Relaxed structures from a DFT study of C on Ga's site at the As core of the 90° Shockley partial in GaAs (F-43m)

They can include metastable forms and reference structures, such as a clean host or a free molecule. Learned potentials proposed many of the starting structures, and made any amorphous part.

The defect in the dipole's cell (As288CGa287, charge -2, net moment 1 μB), relaxed in r2SCAN:
576
Lattice="19.6274 -19.6999 0.0151 21.968 19.6999 -0.0305 0 0 16.0337" pbc="T T T"
As 17.959 -10.27 0.006
As 10.973 -10.242 0.013
As 24.885 -10.229 0.002
Ga 20.281 -9.446 0.005
As 20.337 -6.985 0.009
As 27.233 -6.973 0.004
Ga 22.657 -6.154 0.006
Ga 29.541 -6.178 0.017
Ga 8.603 -6.107 0.012
Ga 15.714 -6.144 0
As 8.509 -3.65 0.012
As 15.847 -3.687 -0.002
As 22.79 -3.697 0.01
As 29.64 -3.728 0.027
Ga 3.811 -2.863 0.004
Ga 18.211 -2.877 0.005
Ga 25.111 -2.857 0.003
As 18.548 -0.433 0.006
As 25.409 -0.407 0.007
Ga 20.873 0.41 -0.005
As 35.284 2.631 -0.011
As 21.144 2.859 0.003
As 28.106 2.872 0.018
As 14.356 2.994 -0.007
Ga 16.642 3.735 0.003
Ga 23.473 3.699 0.007
As 30.574 6.126 0.029
As 16.713 6.168 0.004
As 23.586 6.155 0.001
Ga 19.011 6.967 -0.003
Ga 25.914 6.983 0.007
Ga 32.92 6.963 -0.011
As 19.034 9.41 -0.006
As 25.951 9.444 -0.005
Ga 14.431 10.185 0.02
Ga 21.33 10.244 -0.012
Ga 28.278 10.27 0.003
As 21.294 12.696 -0.022
As 28.253 12.735 -0.014
Ga 16.716 13.363 -0.009
Ga 23.59 13.537 -0.022
Ga 18.872 16.687 -0.026
Ga 31.956 -2.96 0.116
As 3.425 -0.415 0.067
Ga 7.901 0.403 0.054
Ga 30.503 3.638 0.068
As 14.414 12.614 0.052
As 32.518 -0.56 0.344
Ga 13.892 0.611 0.274
Ga 11.644 0.607 1.305
As 35.005 -0.61 1.526
Ga 12.189 -6.046 1.941
As 12.252 -3.563 1.852
As 28.829 -0.455 1.95
Ga 39.196 0.413 1.938
As 10.962 2.929 1.895
Ga 34.147 3.617 1.898
Ga 8.699 7.021 1.945
As 21.908 19.261 1.94
As 16.914 -16.832 1.955
Ga 19.227 -16.008 1.99
As 19.144 -13.549 2.001
As 26.039 -13.499 1.987
Ga 14.45 -12.743 2.002
Ga 21.452 -12.725 2.005
As 14.467 -10.257 2.005
As 21.438 -10.266 2.006
As 28.314 -10.246 1.989
Ga 30.627 -9.493 2
Ga 9.819 -9.377 2.024
Ga 16.801 -9.436 2.011
Ga 23.742 -9.432 2.008
As 30.635 -7.066 2.007
As 16.853 -6.967 2.02
As 23.789 -6.979 2.009
As 9.835 -6.884 2.013
Ga 19.192 -6.157 2.015
Ga 26.098 -6.162 2.004
As 5.03 -3.663 2.017
As 19.326 -3.698 2.025
As 26.206 -3.708 2.003
Ga 35.17 -3.053 1.963
Ga 21.666 -2.865 2.015
Ga 28.516 -2.904 2.007
Ga 14.7 -2.812 1.983
As 21.95 -0.415 2.024
Ga 17.515 0.397 2.041
Ga 24.284 0.433 2.002
As 4.223 2.876 1.991
As 17.718 2.854 2.009
As 24.615 2.878 2.017
Ga 20.023 3.68 2.013
Ga 26.98 3.698 2.031
Ga 6.478 3.759 1.957
Ga 13.206 3.815 1.971
As 20.135 6.133 2.004
As 34.077 6.113 1.997
As 13.266 6.233 2.001
As 27.077 6.163 2.017
Ga 15.575 6.965 2.009
Ga 22.442 6.974 2.007
Ga 29.43 6.961 2.04
As 15.589 9.396 2.017
As 22.482 9.431 1.997
As 29.462 9.449 2.012
Ga 17.888 10.193 2.01
Ga 24.793 10.271 1.999
As 17.863 12.627 2.009
As 24.77 12.732 1.987
Ga 20.137 13.483 1.992
Ga 27.086 13.576 1.993
As 20.04 15.93 1.983
Ga 22.296 16.809 1.964
Ga 32.919 -6.262 2.085
Ga 7.35 -2.784 2.058
As 15.219 -0.401 2.067
Ga 4.632 0.427 2.052
As 31.704 2.775 2.075
As 32.892 -3.822 2.173
As 7.02 -0.332 2.197
Ga 31.171 0.336 2.253
As 11.756 -0.357 3.64
Ga 35.847 0.444 3.741
Ga 11.201 -2.747 3.914
As 38.168 -0.452 3.942
Ga 27.717 0.401 3.929
As 35.398 2.87 3.926
Ga 37.731 3.687 3.949
Ga 9.848 3.807 3.923
As 9.84 6.238 3.942
As 20.407 -16.827 3.996
Ga 22.703 -15.998 4.01
As 15.668 -13.546 4.001
As 22.605 -13.546 4.01
Ga 17.986 -12.724 4.007
Ga 24.898 -12.72 4.006
As 17.975 -10.262 4.01
As 24.869 -10.273 4.009
As 10.98 -10.241 4.027
Ga 27.166 -9.47 4
Ga 13.308 -9.384 4.003
Ga 20.294 -9.443 4.012
As 20.346 -6.984 4.014
As 27.178 -7.037 4.01
As 13.334 -6.893 3.984
Ga 29.489 -6.318 4.009
Ga 22.663 -6.152 4.012
Ga 15.694 -6.111 4.023
Ga 8.681 -5.99 4.024
As 29.491 -3.906 3.998
As 36.275 -3.795 3.999
As 22.795 -3.698 4.013
As 15.795 -3.645 4.036
As 8.706 -3.481 4.028
Ga 3.791 -2.87 4.008
Ga 18.183 -2.858 4.03
Ga 25.115 -2.867 4.006
As 3.422 -0.418 3.999
As 25.397 -0.417 3.997
Ga 1.092 0.418 3.959
As 28.153 2.838 4.03
As 14.279 2.866 3.961
As 21.152 2.86 4.021
As 7.561 3.005 3.988
Ga 16.579 3.665 4.006
Ga 23.48 3.702 4.02
As 16.684 6.117 4.01
As 23.597 6.163 4.012
Ga 18.988 6.931 4.01
Ga 12.134 7.019 4.003
Ga 25.925 6.999 4.015
Ga 32.932 6.965 4.003
As 12.134 9.446 4.009
As 19.028 9.377 4.007
As 25.974 9.468 4.004
Ga 14.447 10.191 4.02
Ga 21.322 10.228 4.004
Ga 28.306 10.315 4.006
As 14.44 12.62 4.044
As 21.294 12.68 3.996
As 28.313 12.799 3.994
Ga 16.713 13.458 4
Ga 23.585 13.531 3.988
As 23.47 15.986 3.973
Ga 18.884 16.789 3.968
As 18.527 -0.415 4.096
Ga 14.059 0.392 4.055
Ga 20.873 0.41 4.061
Ga 30.584 3.59 4.083
As 30.597 6.093 4.054
Ga 31.709 -3.033 4.19
Ga 8.059 0.616 4.284
As 31.207 -0.63 4.661
Ga 10.299 0.603 5.328
As 28.94 -0.597 5.792
As 34.85 -0.47 5.761
Ga 39.307 0.43 5.941
As 10.928 2.928 5.907
As 16.946 -16.824 6.002
Ga 19.254 -16 6.012
As 19.154 -13.541 6.017
As 26.034 -13.499 6.026
Ga 14.504 -12.71 6.009
Ga 21.461 -12.723 6.019
As 21.438 -10.265 6.019
As 28.313 -10.253 6.005
As 14.489 -10.236 6.002
Ga 30.617 -9.472 6.031
Ga 9.822 -9.38 6.029
Ga 16.822 -9.428 6.015
Ga 23.741 -9.437 6.014
As 16.871 -6.966 6.013
As 23.78 -6.987 6.019
As 30.622 -7.043 6.038
As 9.834 -6.888 6.028
Ga 19.209 -6.155 6.02
Ga 26.088 -6.186 6.018
Ga 12.185 -6.048 6.009
As 5.003 -3.687 6.008
As 19.349 -3.7 6.02
As 26.174 -3.74 6.021
As 12.239 -3.56 6.009
Ga 28.48 -2.999 5.992
Ga 21.693 -2.867 6.026
Ga 35.114 -2.936 5.964
Ga 7.309 -2.799 6.01
As 22.034 -0.422 6.039
Ga 4.447 0.419 6.045
Ga 24.369 0.428 6.033
As 4.21 2.882 6.008
As 17.693 2.851 6.02
As 24.633 2.879 6.022
Ga 13.222 3.713 5.974
Ga 20.012 3.669 6.019
Ga 26.992 3.692 6.011
Ga 34.243 3.675 5.997
Ga 6.478 3.76 6.017
As 20.128 6.126 6.016
As 34.152 6.149 5.995
As 13.251 6.163 5.994
As 27.083 6.16 6.016
Ga 15.556 6.943 6.01
Ga 8.702 7.008 5.965
Ga 22.437 6.966 6.012
Ga 29.429 6.973 6.03
As 15.584 9.381 6.018
As 22.479 9.423 6.008
As 29.462 9.457 6.012
Ga 17.881 10.197 6.001
Ga 24.789 10.263 6.004
As 17.865 12.639 5.99
As 24.76 12.722 5.994
Ga 20.137 13.51 5.991
Ga 27.072 13.56 5.99
As 20.04 15.966 5.974
Ga 22.31 16.822 5.979
As 22.011 19.282 5.963
Ga 32.927 -6.294 6.061
As 32.907 -3.866 6.11
Ga 14.656 -2.785 6.063
As 6.735 -0.391 6.088
Ga 17.335 0.407 6.091
As 31.915 2.812 6.103
As 14.938 -0.335 6.207
Ga 32.621 0.424 6.329
As 10.184 -0.381 7.641
Ga 35.961 0.378 7.776
As 36.269 -3.814 7.945
Ga 10.819 -2.767 7.913
As 38.254 -0.447 7.939
Ga 9.859 3.776 7.928
As 20.406 -16.825 8.03
Ga 22.699 -15.996 8.029
As 15.67 -13.542 8.023
As 22.613 -13.537 8.027
Ga 17.99 -12.719 8.027
Ga 24.896 -12.673 8.02
As 10.987 -10.251 8.032
As 17.974 -10.254 8.026
As 24.885 -10.229 8.021
Ga 13.321 -9.419 8.013
Ga 20.296 -9.436 8.026
Ga 27.19 -9.422 8.009
As 20.349 -6.975 8.03
As 27.227 -6.975 8.024
As 13.368 -6.942 7.99
Ga 29.534 -6.176 8.041
Ga 8.601 -6.102 8.03
Ga 15.72 -6.142 8.021
Ga 22.671 -6.147 8.03
As 15.854 -3.685 8.018
As 22.814 -3.688 8.034
As 29.605 -3.721 8.037
As 8.505 -3.646 8.032
Ga 3.815 -2.859 8.028
Ga 18.22 -2.874 8.029
Ga 25.146 -2.855 8.036
As 18.566 -0.431 8.031
As 25.587 -0.417 7.982
Ga 1.103 0.419 8.05
Ga 20.9 0.405 8.027
Ga 28.007 0.416 7.991
As 35.429 2.809 7.996
As 7.612 2.887 8
As 21.15 2.856 8.022
As 28.204 2.866 7.993
As 14.352 2.996 8.01
Ga 16.637 3.739 8.02
Ga 23.48 3.695 8.02
Ga 37.735 3.692 7.999
As 30.607 6.113 8.024
As 9.833 6.211 7.966
As 16.71 6.172 8.019
As 23.589 6.152 8.017
Ga 12.132 6.989 7.997
Ga 19.007 6.973 8.015
Ga 25.916 6.979 8.016
Ga 32.949 6.95 8.009
As 12.133 9.422 8.01
As 19.034 9.416 8.01
As 25.952 9.442 8.01
Ga 14.444 10.182 8.022
Ga 21.328 10.253 8.007
Ga 28.276 10.275 8.012
As 14.435 12.61 8.041
As 21.296 12.706 8
As 28.251 12.74 8.002
Ga 16.713 13.448 7.978
Ga 23.592 13.544 7.999
As 23.484 15.998 7.99
Ga 18.878 16.79 7.969
As 3.443 -0.41 8.098
Ga 7.888 0.405 8.076
Ga 30.61 3.622 8.068
Ga 31.931 -3.02 8.171
Ga 13.886 0.612 8.291
As 32.538 -0.635 8.573
Ga 11.638 0.609 9.321
As 34.802 -0.636 9.667
As 12.252 -3.563 9.868
As 10.96 2.931 9.912
As 16.936 -16.838 10.039
Ga 19.242 -16.001 10.04
As 19.151 -13.544 10.033
As 26.038 -13.497 10.009
Ga 14.46 -12.761 10.034
Ga 21.458 -12.718 10.03
As 14.47 -10.27 10.026
As 21.446 -10.26 10.029
As 28.31 -10.242 10.012
Ga 30.615 -9.478 10.028
Ga 9.824 -9.379 10.036
Ga 16.804 -9.441 10.033
Ga 23.751 -9.422 10.03
As 16.858 -6.969 10.039
As 23.805 -6.968 10.033
As 30.621 -7.047 10.041
As 9.836 -6.885 10.026
Ga 19.2 -6.156 10.036
Ga 26.115 -6.143 10.032
Ga 12.189 -6.046 9.958
As 5.026 -3.662 10.042
As 19.343 -3.695 10.044
As 26.247 -3.688 10.041
Ga 35.154 -3.055 9.96
Ga 21.691 -2.86 10.038
Ga 14.699 -2.811 9.999
As 22.034 -0.415 10.029
Ga 24.414 0.417 10.004
Ga 39.223 0.406 10.008
As 4.218 2.878 10.021
As 17.718 2.858 10.023
As 24.644 2.872 10.013
Ga 34.13 3.538 10.03
Ga 20.023 3.683 10.025
Ga 27.009 3.677 10.015
Ga 6.474 3.76 9.981
Ga 13.204 3.818 9.987
As 20.134 6.136 10.017
As 27.089 6.149 10.01
As 34.099 6.058 10.006
As 13.266 6.236 10.018
Ga 8.696 7.024 9.967
Ga 15.576 6.971 10.024
Ga 22.442 6.975 10.018
Ga 29.434 6.969 10.026
As 15.589 9.401 10.03
As 22.482 9.432 10.011
As 29.464 9.454 10.011
Ga 17.88 10.22 10.011
Ga 24.793 10.272 10.013
As 17.848 12.661 9.998
As 24.768 12.733 10.007
Ga 20.125 13.512 9.999
Ga 27.083 13.577 10.012
As 20.018 15.962 9.983
Ga 22.286 16.815 9.989
As 21.929 19.267 10
Ga 32.931 -6.336 10.082
Ga 28.566 -2.879 10.066
Ga 7.345 -2.782 10.08
As 15.217 -0.4 10.079
As 28.964 -0.437 10.074
Ga 4.62 0.428 10.095
Ga 17.512 0.401 10.054
As 31.698 2.794 10.119
As 32.928 -3.932 10.159
As 7.011 -0.331 10.225
Ga 31.292 0.361 10.412
As 11.756 -0.357 11.653
Ga 11.2 -2.747 11.929
As 37.96 -0.476 11.903
Ga 9.849 3.806 11.941
As 20.405 -16.83 12.044
Ga 22.701 -15.994 12.042
As 15.631 -13.597 12.038
As 22.61 -13.539 12.034
Ga 17.955 -12.752 12.035
Ga 24.904 -12.703 12.028
As 10.981 -10.252 12.032
As 17.963 -10.282 12.032
As 24.888 -10.249 12.03
Ga 20.286 -9.451 12.033
Ga 13.305 -9.39 12.019
Ga 27.187 -9.424 12.022
As 20.351 -6.989 12.034
As 27.227 -6.977 12.035
As 13.334 -6.897 11.998
Ga 29.535 -6.185 12.049
Ga 15.693 -6.114 12.039
Ga 22.67 -6.147 12.035
Ga 8.681 -5.992 12.038
As 36.26 -3.813 12.003
As 22.82 -3.692 12.037
As 15.796 -3.646 12.049
As 8.705 -3.483 12.044
Ga 3.779 -2.871 12.033
Ga 18.184 -2.857 12.04
Ga 25.148 -2.853 12.046
As 3.397 -0.42 12.045
As 25.482 -0.406 12.043
Ga 1.055 0.408 12.036
Ga 20.892 0.408 12.047
As 14.281 2.866 11.975
As 21.16 2.86 12.024
As 28.135 2.877 12.046
As 7.564 3.003 12.007
Ga 37.654 3.618 12.014
Ga 16.58 3.671 12.02
Ga 23.492 3.696 12.02
As 16.683 6.123 12.026
As 30.579 6.145 12.049
As 9.84 6.237 11.959
As 23.601 6.158 12.017
Ga 18.986 6.94 12.019
Ga 12.133 7.018 12.02
Ga 25.931 6.99 12.016
Ga 32.931 6.95 12.012
As 12.132 9.443 12.024
As 19.021 9.388 12.01
As 25.975 9.461 12.011
Ga 14.448 10.178 12.043
Ga 21.317 10.232 12.013
Ga 28.306 10.31 12.016
As 21.283 12.685 12
As 28.313 12.795 12.008
Ga 16.702 13.452 12.008
Ga 23.575 13.531 12.006
As 23.455 15.986 11.998
Ga 18.855 16.806 11.977
As 29.629 -3.741 12.067
As 18.538 -0.414 12.096
Ga 35.427 0.28 12.086
Ga 14.058 0.393 12.067
Ga 27.833 0.43 12.064
As 35.301 2.77 12.056
Ga 30.524 3.672 12.104
As 14.438 12.597 12.068
Ga 31.918 -2.918 12.154
As 32.519 -0.556 12.312
Ga 8.063 0.614 12.305
Ga 10.303 0.602 13.343
Ga 39.074 0.372 13.926
As 10.932 2.926 13.922
Ga 19.199 -16.027 14.04
As 19.131 -13.563 14.039
As 26.037 -13.497 14.043
Ga 14.442 -12.753 14.037
Ga 21.443 -12.731 14.037
As 14.466 -10.266 14.018
As 21.438 -10.268 14.037
As 28.314 -10.249 14.02
Ga 30.615 -9.468 14.04
Ga 9.821 -9.383 14.037
Ga 16.8 -9.447 14.032
Ga 23.744 -9.425 14.03
As 16.861 -6.98 14.027
As 23.801 -6.97 14.038
As 9.834 -6.89 14.039
Ga 19.198 -6.164 14.033
Ga 26.113 -6.14 14.038
Ga 12.184 -6.049 14.022
As 5.003 -3.694 14.023
As 19.34 -3.707 14.031
As 12.239 -3.561 14.021
Ga 35.188 -3.017 14.05
Ga 21.681 -2.871 14.033
Ga 7.309 -2.804 14.026
As 22.008 -0.424 14.039
Ga 24.332 0.432 14.027
As 4.22 2.88 14.027
As 17.697 2.853 14.03
As 24.617 2.882 14.035
Ga 13.226 3.709 13.988
Ga 20.017 3.671 14.025
Ga 26.968 3.713 14.042
Ga 6.484 3.762 14.034
As 20.129 6.129 14.024
As 34.078 6.097 14.015
As 13.253 6.157 14.008
As 27.074 6.174 14.033
Ga 15.555 6.943 14.033
Ga 8.703 7.011 13.98
Ga 22.441 6.964 14.022
As 15.579 9.38 14.048
As 22.478 9.421 14.016
As 29.457 9.465 14.029
Ga 17.879 10.187 14.015
Ga 24.79 10.256 14.016
As 17.853 12.622 14.001
As 24.758 12.715 14.006
Ga 20.124 13.493 14.002
Ga 27.072 13.552 14.006
As 20.017 15.943 13.977
Ga 22.277 16.821 14
As 21.864 19.27 14.005
As 16.878 -16.861 14.06
As 30.628 -7.04 14.051
Ga 32.93 -6.297 14.085
As 32.944 -3.887 14.128
As 26.246 -3.687 14.052
Ga 28.564 -2.857 14.062
Ga 14.655 -2.784 14.075
As 6.739 -0.396 14.108
As 28.951 -0.421 14.085
Ga 4.454 0.415 14.067
Ga 17.337 0.408 14.093
As 31.686 2.813 14.113
Ga 34.116 3.594 14.12
Ga 29.42 6.986 14.053
As 14.939 -0.334 14.217
Ga 31.371 0.35 14.235
As 34.941 -0.606 14.415
As 10.195 -0.383 15.654
Ga 10.823 -2.77 15.928
Ga 9.864 3.773 15.942
As 20.406 -16.833 16.031
Ga 22.697 -15.997 16.037
As 15.629 -13.577 16.036
As 22.611 -13.539 16.038
Ga 17.949 -12.74 16.038
Ga 24.895 -12.673 16.033
Ga 13.311 -9.42 16.025
Ga 27.191 -9.42 16.024
As 13.362 -6.943 16.004
As 36.278 -3.93 16.023
As 38.033 -0.559 15.993
C 36.099 -0.402 15.979
Ga 1.073 0.408 16.031
Ga 27.743 0.43 16.002
As 7.619 2.884 16.014
Ga 37.527 3.637 16.003
As 9.833 6.207 15.978
Ga 12.132 6.979 16.008
As 12.131 9.407 16.016
As 23.48 15.992 15.997
